Relaxed point defects in Ba3SiS5 (Pnma)

Each is one defect in a periodic cell, named by the atoms that it adds and removes. Nearby atoms may have rearranged, and its site needn't be the most stable one. Unless it was free, the lattice is the bulk crystal's, which may come from another functional.

Co in place of one Si atom (Ba24CoS40Si7, atomic moments summing to 0.9 μB), relaxed in r2SCAN+rVV10:
72
Lattice="0 -9.4776 -8.5448 0 9.4776 -8.5448 11.941 0 -8.5448" pbc="T T T"
Ba 9.771 -0.203 -22.018
S 11.858 2.367 -21.531
S 8.685 2.372 -20.086
S 8.769 -2.352 -19.815
S 5.316 0.623 -19.768
Si 10.782 2.369 -19.725
S 11.27 -5.352 -18.681
S 11.302 0.619 -18.688
S 11.31 4.119 -18.691
Ba 11.662 -2.372 -18.058
Ba 11.66 7.11 -18.059
Ba 8.117 -4.884 -17.777
Ba 8.141 0.197 -17.741
Ba 8.141 4.541 -17.74
S 6.043 -2.318 -17.221
S 5.894 2.368 -16.921
Ba 3.795 -0.176 -16.426
S 9.228 -2.349 -15.804
S 9.228 7.087 -15.804
S 9.067 -7.107 -15.554
S 0.65 -0.612 -15.507
S 9.157 2.369 -15.53
Si 7.132 -2.348 -15.425
Si 7.132 7.086 -15.426
Si 1.17 -2.371 -14.481
S 6.629 -4.124 -14.423
S 6.629 -0.601 -14.367
S 6.629 5.339 -14.368
S 3.173 2.367 -14.345
S 3.264 -2.367 -14.108
Ba 6.23 -7.109 -13.781
Ba 6.206 2.369 -13.692
Ba 9.774 -4.538 -13.475
Ba 9.784 -0.171 -13.48
Ba 9.785 4.908 -13.482
S 11.88 2.366 -12.957
S 0.072 -2.379 -12.687
Ba 2.175 -4.924 -12.177
Ba 2.167 0.177 -12.151
Ba 2.168 4.559 -12.15
Ba 5.691 -2.41 -11.861
Ba 5.693 7.143 -11.861
S 8.673 2.37 -11.542
S 8.768 -2.387 -11.266
S 5.316 -5.365 -11.222
Si 10.771 2.369 -11.168
S 5.277 0.495 -11.1
S 5.28 4.237 -11.098
Si 4.805 -7.11 -10.176
Co 4.841 2.366 -10.238
S 2.786 -2.404 -10.111
S 11.266 0.612 -10.134
S 2.784 7.137 -10.11
S 2.703 -7.111 -9.822
S 2.77 2.366 -9.81
Ba 8.113 0.147 -9.23
S 6.043 -2.423 -8.677
S 5.95 2.372 -8.457
Ba 3.794 -4.567 -7.879
Ba 3.834 -0.183 -7.947
Ba 3.835 4.918 -7.948
Ba 0.255 -7.109 -7.594
Ba 0.291 2.367 -7.588
S 0.649 -4.129 -6.962
S 0.674 -0.615 -6.974
S 0.67 5.351 -6.974
Si 1.17 -2.371 -5.935
S 6.629 -0.616 -5.88
S 3.19 2.368 -5.865
S 3.264 -2.377 -5.563
S 0.071 -2.36 -4.142
Ba 2.178 0.181 -3.634

Co in place of one Si atom (Ba24CoS40Si7, charge +2, atomic moments summing to 0.9 μB), loosely relaxed in r2SCAN+rVV10:
72
Lattice="0 -9.4776 -8.5448 0 9.4776 -8.5448 11.941 0 -8.5448" pbc="T T T"
Ba 9.783 -0.222 -22.026
S 11.858 2.368 -21.563
S 8.723 2.375 -20.071
S 5.284 0.629 -19.867
S 8.773 -2.376 -19.8
Si 10.821 2.372 -19.743
S 11.326 -5.338 -18.701
S 11.321 0.618 -18.709
S 11.332 4.127 -18.713
Ba 11.639 -2.348 -18.027
Ba 11.639 7.09 -18.028
Ba 8.161 -4.858 -17.751
Ba 8.153 0.209 -17.756
Ba 8.154 4.53 -17.753
S 6.064 -2.232 -17.247
S 5.903 2.37 -16.992
Ba 3.811 -0.089 -16.378
S 9.226 -2.329 -15.803
S 9.23 7.067 -15.8
S 9.048 -7.101 -15.628
S 0.636 -0.61 -15.507
S 9.118 2.371 -15.508
Si 7.128 -2.323 -15.432
Si 7.132 7.06 -15.433
S 6.594 -4.117 -14.478
Si 1.163 -2.347 -14.454
S 6.628 -0.593 -14.346
S 3.218 2.367 -14.319
S 6.631 5.331 -14.345
S 3.258 -2.3 -14.065
Ba 6.501 -7.108 -13.703
Ba 6.276 2.368 -13.686
Ba 9.784 -4.515 -13.485
Ba 9.801 -0.171 -13.468
Ba 9.804 4.911 -13.467
S 0.062 -2.35 -12.664
Ba 2.161 0.206 -12.168
Ba 2.161 4.539 -12.175
Ba 2.153 -4.809 -12.077
Ba 5.711 -2.362 -11.866
Ba 5.714 7.102 -11.868
S 8.755 2.368 -11.531
S 5.281 -5.368 -11.323
S 8.774 -2.357 -11.251
Si 10.861 2.369 -11.186
S 5.362 4.055 -10.954
S 5.362 0.684 -10.93
Si 4.801 -7.108 -10.246
S 11.328 0.602 -10.153
S 2.775 7.172 -10.15
S 2.777 -2.435 -10.15
Co 4.631 2.377 -9.948
S 2.706 -7.109 -9.845
S 2.541 2.384 -9.82
Ba 8.165 0.123 -9.198
S 6.068 -2.514 -8.704
Ba 3.764 -0.504 -8.005
Ba 3.756 5.242 -8.002
S 5.03 2.37 -7.878
Ba 3.812 -4.65 -7.831
Ba 0.241 -7.106 -7.608
Ba 0.168 2.37 -7.616
S 0.637 -4.125 -6.961
S 0.716 -0.597 -6.926
S 0.711 5.34 -6.921
S 3.52 2.369 -6.416
Si 1.166 -2.386 -5.912
S 6.597 -0.62 -5.942
S 3.261 -2.434 -5.522
S 0.051 2.368 -4.438
S 0.062 -2.38 -4.122
Ba 2.158 0.072 -3.536

C in place of one S atom (Ba24CS39Si8, charge -2), relaxed in r2SCAN+rVV10:
72
Lattice="0 -9.4776 -8.5448 0 9.4776 -8.5448 11.941 0 -8.5448" pbc="T T T"
Ba 9.815 -0.183 -22.028
S 11.877 2.33 -21.479
S 8.691 2.361 -20.094
S 8.719 -2.364 -19.843
S 5.297 0.629 -19.806
Si 10.781 2.335 -19.685
S 11.224 -5.298 -18.786
S 11.266 0.552 -18.679
S 11.272 4.094 -18.647
Ba 11.657 7.115 -18.086
Ba 8.124 -4.884 -17.783
Ba 8.133 0.159 -17.789
Ba 8.111 4.545 -17.764
Ba 11.841 -2.497 -17.732
S 6.003 -2.345 -17.227
S 5.878 2.367 -16.972
Ba 3.748 -0.156 -16.446
S 9.198 -2.333 -15.838
S 9.241 7.1 -15.824
S 9.145 -7.08 -15.554
S 0.627 -0.572 -15.496
S 9.135 2.362 -15.545
Si 7.11 -2.35 -15.439
Si 7.144 7.1 -15.439
Si 1.129 -2.338 -14.472
S 6.637 -4.113 -14.414
S 6.612 -0.606 -14.389
S 6.671 5.353 -14.383
S 3.211 2.304 -14.343
S 3.24 -2.361 -14.117
Ba 6.282 -7.086 -13.795
Ba 6.26 2.375 -13.805
Ba 9.946 -4.528 -13.601
Ba 9.812 -0.22 -13.474
Ba 9.795 4.937 -13.446
S 11.862 2.349 -12.967
S 0.082 -2.362 -12.645
Ba 2.138 4.581 -12.25
Ba 2.155 -4.92 -12.183
Ba 2.152 0.162 -12.14
Ba 5.698 -2.37 -11.85
Ba 5.656 7.122 -11.877
S 8.669 2.338 -11.549
S 5.312 -5.356 -11.272
S 8.757 -2.357 -11.25
S 5.322 0.62 -11.24
Si 10.768 2.358 -11.169
S 5.308 4.127 -11.236
Si 4.781 -7.094 -10.218
Si 4.797 2.368 -10.206
S 2.856 -2.339 -10.14
S 11.29 0.661 -10.068
S 2.783 7.108 -10.084
S 2.686 -7.112 -9.865
S 2.705 2.368 -9.834
Ba 8.14 0.188 -9.189
S 6.019 -2.397 -8.664
S 5.902 2.381 -8.417
Ba 3.78 4.932 -7.905
Ba 3.598 -4.516 -7.777
Ba 3.8 -0.202 -7.835
Ba 0.268 2.323 -7.584
Ba 0.329 -6.785 -7.532
S 0.634 5.363 -6.953
C 0.766 -4.121 -6.941
S 0.723 -0.595 -6.82
Si 1.118 -2.662 -6.046
S 6.669 -0.596 -5.883
S 3.194 2.412 -5.843
S 3.293 -2.349 -5.495
S 0.095 -2.384 -4.118
Ba 2.127 0.111 -3.715

C in place of one S atom (Ba24CS39Si8), loosely relaxed in r2SCAN+rVV10:
72
Lattice="0 -9.4776 -8.5448 0 9.4776 -8.5448 11.941 0 -8.5448" pbc="T T T"
Ba 9.825 -0.142 -22.03
S 8.781 2.369 -20.076
S 8.781 -2.321 -19.791
Si 10.887 2.37 -19.731
S 5.334 0.678 -19.382
S 11.228 -5.342 -18.746
S 11.349 0.602 -18.703
S 11.351 4.137 -18.702
Si 4.594 2.369 -18.198
Ba 11.644 -2.392 -18.037
Ba 11.645 7.13 -18.037
Ba 8.144 -4.967 -17.775
Ba 8.095 0.168 -17.711
Ba 8.096 4.571 -17.713
S 6.085 -2.538 -17.217
Ba 3.858 -0.379 -16.529
C 4.953 2.366 -16.446
S 9.247 -2.437 -15.799
S 9.247 7.174 -15.8
S 9.134 2.37 -15.647
S 9.154 -7.109 -15.53
S 0.722 -0.605 -15.481
Si 7.154 -2.459 -15.408
Si 7.154 7.197 -15.407
S 3.589 2.371 -15.213
Si 1.181 -2.386 -14.468
S 6.646 -0.687 -14.419
S 6.646 5.426 -14.417
S 6.649 -4.192 -14.329
S 3.273 -2.438 -14.07
Ba 6.362 2.37 -14.022
Ba 6.211 -7.108 -13.549
Ba 9.825 -4.597 -13.487
Ba 9.77 -0.226 -13.468
Ba 9.772 4.964 -13.466
S 0.064 2.37 -12.992
S 11.85 2.368 -13.017
S 0.074 -2.377 -12.676
Ba 2.173 -4.938 -12.145
Ba 2.198 0.09 -12.128
Ba 2.2 4.65 -12.127
Ba 5.707 -2.431 -11.816
Ba 5.705 7.17 -11.816
S 8.658 2.368 -11.615
S 5.317 0.634 -11.373
S 5.319 4.104 -11.37
S 8.78 -2.418 -11.246
Si 10.746 2.368 -11.231
S 5.331 -5.415 -10.838
Si 4.836 2.369 -10.289
S 11.229 0.602 -10.199
S 2.771 -2.268 -10.136
S 2.771 7.007 -10.136
S 2.468 -7.109 -9.963
S 2.734 2.369 -9.879
Ba 8.146 0.226 -9.23
S 6.084 -2.202 -8.671
S 5.895 2.368 -8.459
Ba 3.856 -4.361 -7.985
Ba 3.812 -0.108 -7.856
Ba 3.814 4.846 -7.855
Ba 0.289 -7.108 -7.685
Ba 0.272 2.369 -7.608
S 0.644 -0.612 -6.968
S 0.644 5.351 -6.968
S 0.72 -4.133 -6.937
Si 1.182 -2.352 -5.923
S 6.651 -0.546 -5.784
S 3.209 2.37 -5.798
S 3.274 -2.302 -5.527
S 0.074 -2.361 -4.132
Ba 2.174 0.197 -3.602

C in place of one S atom (Ba24CS39Si8, charge +2, atomic moments summing to 1 μB), loosely relaxed in r2SCAN+rVV10:
72
Lattice="0 -9.4776 -8.5448 0 9.4776 -8.5448 11.941 0 -8.5448" pbc="T T T"
Ba 9.815 -0.154 -22.017
S 8.784 2.368 -20.066
S 8.782 -2.357 -19.814
Si 10.892 2.367 -19.74
S 5.386 0.65 -19.264
S 11.26 -5.347 -18.761
S 11.36 0.597 -18.709
S 11.362 4.136 -18.707
Ba 11.652 -2.405 -18.029
Ba 11.653 7.138 -18.029
Ba 8.157 -4.974 -17.793
Ba 8.226 0.08 -17.747
Ba 8.229 4.654 -17.745
S 6.082 -2.597 -17.244
Ba 3.822 -0.552 -16.547
C 4.732 2.366 -16.49
S 9.243 -2.461 -15.802
S 9.244 7.194 -15.803
S 9.076 2.366 -15.667
S 9.113 -7.11 -15.518
S 0.766 -0.582 -15.474
Si 7.145 -2.467 -15.433
Si 7.147 7.202 -15.433
S 3.689 2.369 -15.184
Si 1.18 -2.383 -14.462
S 6.613 -0.646 -14.525
S 6.615 5.381 -14.526
S 6.631 -4.166 -14.305
S 3.271 -2.456 -14.058
Ba 6.516 2.368 -13.853
Ba 6.28 -7.11 -13.601
Ba 9.814 -4.589 -13.474
Ba 9.791 -0.25 -13.487
Ba 9.792 4.982 -13.486
S 0.064 2.368 -13.004
S 11.856 2.366 -13.042
S 0.068 -2.369 -12.676
Ba 2.146 -4.922 -12.166
Ba 2.151 0.065 -12.067
Ba 2.152 4.67 -12.064
Ba 5.711 -2.385 -11.842
Ba 5.71 7.119 -11.843
S 8.687 2.365 -11.603
S 5.284 0.645 -11.417
S 5.287 4.088 -11.416
S 8.781 -2.387 -11.269
Si 10.78 2.366 -11.247
S 5.385 -5.392 -10.716
Si 4.816 2.366 -10.304
S 11.262 0.602 -10.216
S 2.776 -2.28 -10.133
S 2.776 7.016 -10.133
S 2.472 -7.113 -9.936
S 2.724 2.367 -9.86
Si 4.569 -7.111 -9.803
Ba 8.16 0.229 -9.247
S 6.082 -2.145 -8.698
S 5.905 2.366 -8.494
Ba 3.822 -4.191 -8.003
Ba 3.811 -0.058 -7.819
Ba 3.813 4.792 -7.817
Ba 0.155 -7.111 -7.681
Ba 0.255 2.366 -7.619
S 0.638 -0.624 -6.964
S 0.637 5.357 -6.964
S 0.765 -4.162 -6.931
Si 1.18 -2.362 -5.918
S 6.635 -0.576 -5.759
S 3.245 2.368 -5.738
S 3.272 -2.289 -5.514
S 0.068 -2.375 -4.132
Ba 2.147 0.176 -3.624

C in place of one S atom (Ba24CS39Si8, charge +4), loosely relaxed in r2SCAN+rVV10:
72
Lattice="0 -9.4776 -8.5448 0 9.4776 -8.5448 11.941 0 -8.5448" pbc="T T T"
Ba 9.851 -0.103 -22.078
S 8.805 2.372 -20.059
S 8.803 -2.374 -19.83
Si 10.893 2.373 -19.637
S 5.349 0.624 -19.456
S 11.307 -5.335 -18.808
S 11.336 0.645 -18.517
S 11.335 4.101 -18.514
Ba 11.714 -2.397 -17.985
Ba 8.215 -0.085 -17.979
Ba 8.215 4.83 -17.976
Ba 11.715 7.143 -17.984
Ba 8.189 -4.951 -17.734
S 6.142 -2.498 -17.225
C 5.129 2.373 -16.715
Ba 3.816 -0.549 -16.609
S 6.801 2.369 -16.478
S 9.297 -2.405 -15.798
S 9.296 7.147 -15.8
S 9.191 -7.104 -15.527
S 0.793 -0.536 -15.472
Si 7.205 -2.392 -15.403
S 3.975 2.375 -15.443
Si 7.205 7.137 -15.403
S 6.735 -0.561 -14.462
S 6.734 5.306 -14.463
Si 1.218 -2.311 -14.418
S 6.673 -4.12 -14.323
S 3.311 -2.349 -14.036
Ba 6.305 -7.105 -13.628
Ba 9.85 -4.63 -13.534
Ba 6.337 2.373 -13.42
Ba 9.855 -0.393 -13.343
Ba 9.856 5.137 -13.342
S 11.692 2.371 -13.156
S 0.086 2.374 -12.896
S 0.109 -2.257 -12.629
Ba 2.148 -4.905 -12.201
Ba 5.707 -2.346 -11.871
Ba 2.15 0.082 -11.946
Ba 2.149 4.663 -11.943
Ba 5.708 7.091 -11.87
S 8.696 2.372 -11.561
S 8.8 -2.361 -11.285
Si 10.788 2.372 -11.257
S 5.268 0.608 -11.159
S 5.268 4.136 -11.158
S 5.35 -5.356 -10.909
S 11.306 0.603 -10.261
S 2.807 -2.275 -10.114
Si 4.837 2.372 -10.098
S 2.807 7.023 -10.113
S 2.517 -7.105 -9.95
Si 4.597 -7.105 -10.03
S 2.745 2.372 -9.756
Ba 8.189 0.217 -9.189
S 6.139 -2.232 -8.679
S 5.965 2.372 -8.337
Ba 3.812 -4.181 -8.064
Ba 3.896 -0.124 -7.772
Ba 3.897 4.872 -7.772
Ba 0.213 -7.105 -7.717
Ba 0.612 2.374 -7.54
S 0.788 -4.195 -6.926
S 0.691 -0.643 -6.866
S 0.693 5.39 -6.868
Si 1.215 -2.42 -5.872
S 6.676 -0.613 -5.776
S 3.263 2.373 -5.733
S 3.309 -2.383 -5.491
S 0.109 -2.474 -4.082
Ba 2.148 0.173 -3.656

C in place of one S atom (Ba24CS39Si8, charge -1, atomic moments summing to 0.5 μB), loosely relaxed in r2SCAN+rVV10:
72
Lattice="0 -9.4776 -8.5448 0 9.4776 -8.5448 11.941 0 -8.5448" pbc="T T T"
Ba 9.774 -0.178 -21.992
S 11.862 2.366 -21.486
S 8.663 2.368 -20.07
S 8.763 -2.382 -19.801
S 5.339 0.632 -19.75
Si 10.758 2.367 -19.691
S 11.292 -5.358 -18.682
S 11.246 0.608 -18.662
S 11.249 4.126 -18.665
Ba 11.645 -2.363 -18.061
Ba 11.646 7.097 -18.061
Ba 8.141 -4.939 -17.767
Ba 7.965 0.278 -17.667
Ba 7.966 4.458 -17.67
S 6.044 -2.407 -17.23
C 5.757 2.364 -16.917
Ba 3.862 -0.143 -16.45
S 9.239 -2.391 -15.815
S 9.238 7.124 -15.815
S 9.151 -7.11 -15.534
S 0.673 -0.621 -15.502
S 9.167 2.368 -15.544
Si 7.148 -2.402 -15.441
Si 7.147 7.136 -15.441
Si 1.18 -2.38 -14.475
S 6.635 -4.151 -14.406
S 6.657 -0.654 -14.394
S 3.137 2.367 -14.395
S 6.654 5.389 -14.395
S 3.275 -2.385 -14.107
Ba 6.239 2.367 -14.065
Ba 6.23 -7.11 -13.747
Ba 9.788 -0.194 -13.466
Ba 9.788 4.927 -13.467
Ba 9.775 -4.565 -13.449
S 11.898 2.366 -12.961
S 0.082 -2.379 -12.681
Ba 2.176 0.177 -12.18
Ba 2.176 4.557 -12.179
Ba 2.204 -4.941 -12.121
Ba 5.701 -2.399 -11.846
Ba 5.7 7.133 -11.846
S 8.691 2.367 -11.572
S 8.763 -2.362 -11.256
S 5.335 0.617 -11.304
S 5.337 4.115 -11.304
S 5.336 -5.376 -11.205
Si 10.781 2.367 -11.178
Si 4.832 2.367 -10.264
S 2.795 -2.36 -10.109
S 11.291 0.613 -10.137
S 2.794 7.092 -10.108
Si 4.942 -7.111 -9.971
S 2.729 2.368 -9.865
S 2.76 -7.11 -9.78
Ba 8.143 0.195 -9.22
S 6.044 -2.336 -8.686
S 5.899 2.366 -8.443
Ba 3.864 -4.602 -7.904
Ba 3.801 -0.179 -7.911
Ba 3.802 4.913 -7.91
Ba 0.298 -7.111 -7.585
Ba 0.288 2.367 -7.596
S 0.672 -4.123 -6.956
S 0.66 -0.615 -6.97
S 0.659 5.349 -6.97
Si 1.18 -2.363 -5.931
S 6.635 -0.593 -5.86
S 3.182 2.368 -5.847
S 3.275 -2.359 -5.563
S 0.082 -2.363 -4.137
Ba 2.207 0.197 -3.578

C in place of one S atom (Ba24CS39Si8, charge +1, atomic moments summing to 0.5 μB), loosely relaxed in r2SCAN+rVV10:
72
Lattice="0 -9.4776 -8.5448 0 9.4776 -8.5448 11.941 0 -8.5448" pbc="T T T"
Ba 9.818 -0.144 -22.022
S 8.78 2.369 -20.063
S 8.776 -2.33 -19.8
Si 10.89 2.37 -19.735
S 5.348 0.658 -19.315
S 11.236 -5.341 -18.755
S 11.351 0.601 -18.704
S 11.352 4.138 -18.702
Ba 11.635 -2.394 -18.028
Ba 11.637 7.132 -18.029
Ba 8.153 -4.972 -17.787
Ba 8.153 0.136 -17.701
Ba 8.154 4.602 -17.702
S 6.078 -2.579 -17.228
Ba 3.836 -0.485 -16.538
C 4.979 2.367 -16.471
S 9.243 -2.454 -15.796
S 9.244 7.191 -15.797
S 9.132 2.369 -15.646
S 9.134 -7.108 -15.522
S 0.751 -0.593 -15.473
Si 7.149 -2.468 -15.42
Si 7.149 7.207 -15.42
S 3.667 2.371 -15.286
Si 1.18 -2.387 -14.46
S 6.624 -0.674 -14.473
S 6.625 5.413 -14.472
S 6.637 -4.182 -14.313
S 3.273 -2.451 -14.06
Ba 6.415 2.37 -13.975
Ba 6.25 -7.108 -13.561
Ba 9.818 -4.596 -13.48
Ba 9.771 -0.23 -13.48
Ba 9.772 4.968 -13.479
S 0.063 2.37 -12.998
S 11.854 2.368 -13.023
S 0.067 -2.372 -12.674
Ba 2.151 -4.928 -12.15
Ba 2.173 0.075 -12.085
Ba 2.174 4.665 -12.084
Ba 5.711 -2.402 -11.828
Ba 5.709 7.141 -11.829
S 8.663 2.368 -11.616
S 5.3 0.641 -11.396
S 5.302 4.098 -11.395
S 8.776 -2.409 -11.256
Si 10.752 2.369 -11.239
S 5.347 -5.396 -10.769
Si 4.827 2.369 -10.301
S 11.237 0.602 -10.209
S 2.771 -2.275 -10.122
S 2.771 7.015 -10.12
S 2.463 -7.109 -9.957
S 2.73 2.37 -9.863
Si 4.573 -7.109 -9.734
Ba 8.155 0.23 -9.241
S 6.078 -2.159 -8.682
S 5.898 2.368 -8.476
Ba 3.835 -4.254 -7.994
Ba 3.805 -0.075 -7.83
Ba 3.808 4.813 -7.829
Ba 0.235 -7.108 -7.693
Ba 0.263 2.368 -7.609
S 0.636 -0.615 -6.961
S 0.637 5.353 -6.961
S 0.749 -4.146 -6.928
Si 1.18 -2.352 -5.916
S 6.64 -0.555 -5.767
S 3.232 2.371 -5.76
S 3.273 -2.289 -5.517
S 0.067 -2.366 -4.13
Ba 2.153 0.187 -3.607

C in place of one S atom (Ba24CS39Si8, charge +3, atomic moments summing to 0.5 μB), loosely relaxed in r2SCAN+rVV10:
72
Lattice="0 -9.4776 -8.5448 0 9.4776 -8.5448 11.941 0 -8.5448" pbc="T T T"
Ba 9.862 -0.097 -22.079
S 8.819 2.372 -20.071
S 8.81 -2.35 -19.817
Si 10.905 2.373 -19.639
S 5.32 0.639 -19.479
S 11.285 -5.335 -18.815
S 11.342 0.645 -18.518
S 11.342 4.1 -18.516
Ba 11.719 -2.393 -17.993
Ba 11.72 7.139 -17.992
Ba 8.191 -0.038 -17.942
Ba 8.19 4.782 -17.941
Ba 8.189 -4.95 -17.733
S 6.152 -2.486 -17.211
C 4.997 2.373 -16.7
Ba 3.864 -0.47 -16.594
S 6.74 2.37 -16.51
S 9.306 -2.406 -15.794
S 9.306 7.149 -15.795
S 9.219 -7.105 -15.538
S 0.787 -0.55 -15.488
Si 7.215 -2.4 -15.387
S 3.838 2.374 -15.358
Si 7.215 7.145 -15.388
Si 1.228 -2.314 -14.43
S 6.742 -0.605 -14.401
S 6.74 5.349 -14.403
S 6.688 -4.144 -14.333
S 3.32 -2.35 -14.046
Ba 6.279 -7.105 -13.6
Ba 9.862 -4.636 -13.536
Ba 6.291 2.373 -13.507
Ba 9.846 -0.402 -13.33
Ba 9.845 5.145 -13.329
S 11.679 2.371 -13.161
S 0.105 2.374 -12.892
S 0.122 -2.255 -12.636
Ba 2.157 -4.903 -12.204
Ba 2.188 0.079 -11.972
Ba 2.189 4.666 -11.97
Ba 5.715 -2.376 -11.854
Ba 5.715 7.122 -11.854
S 8.671 2.371 -11.58
S 8.809 -2.383 -11.272
Si 10.763 2.372 -11.266
S 5.299 0.607 -11.164
S 5.299 4.138 -11.163
S 5.321 -5.371 -10.935
S 11.286 0.603 -10.267
S 2.815 -2.275 -10.098
Si 4.86 2.372 -10.109
S 2.815 7.022 -10.099
S 2.469 -7.103 -9.998
Si 4.562 -7.104 -9.974
S 2.763 2.372 -9.774
Ba 8.19 0.215 -9.188
S 6.15 -2.244 -8.666
S 5.969 2.372 -8.334
Ba 3.862 -4.262 -8.05
Ba 3.902 -0.144 -7.793
Ba 3.904 4.891 -7.793
Ba 0.272 -7.105 -7.717
Ba 0.623 2.373 -7.546
S 0.785 -4.18 -6.944
S 0.697 -0.637 -6.868
S 0.699 5.384 -6.871
Si 1.227 -2.418 -5.885
S 6.69 -0.589 -5.787
S 3.253 2.373 -5.759
S 3.32 -2.383 -5.502
S 0.123 -2.478 -4.09
Ba 2.158 0.171 -3.659
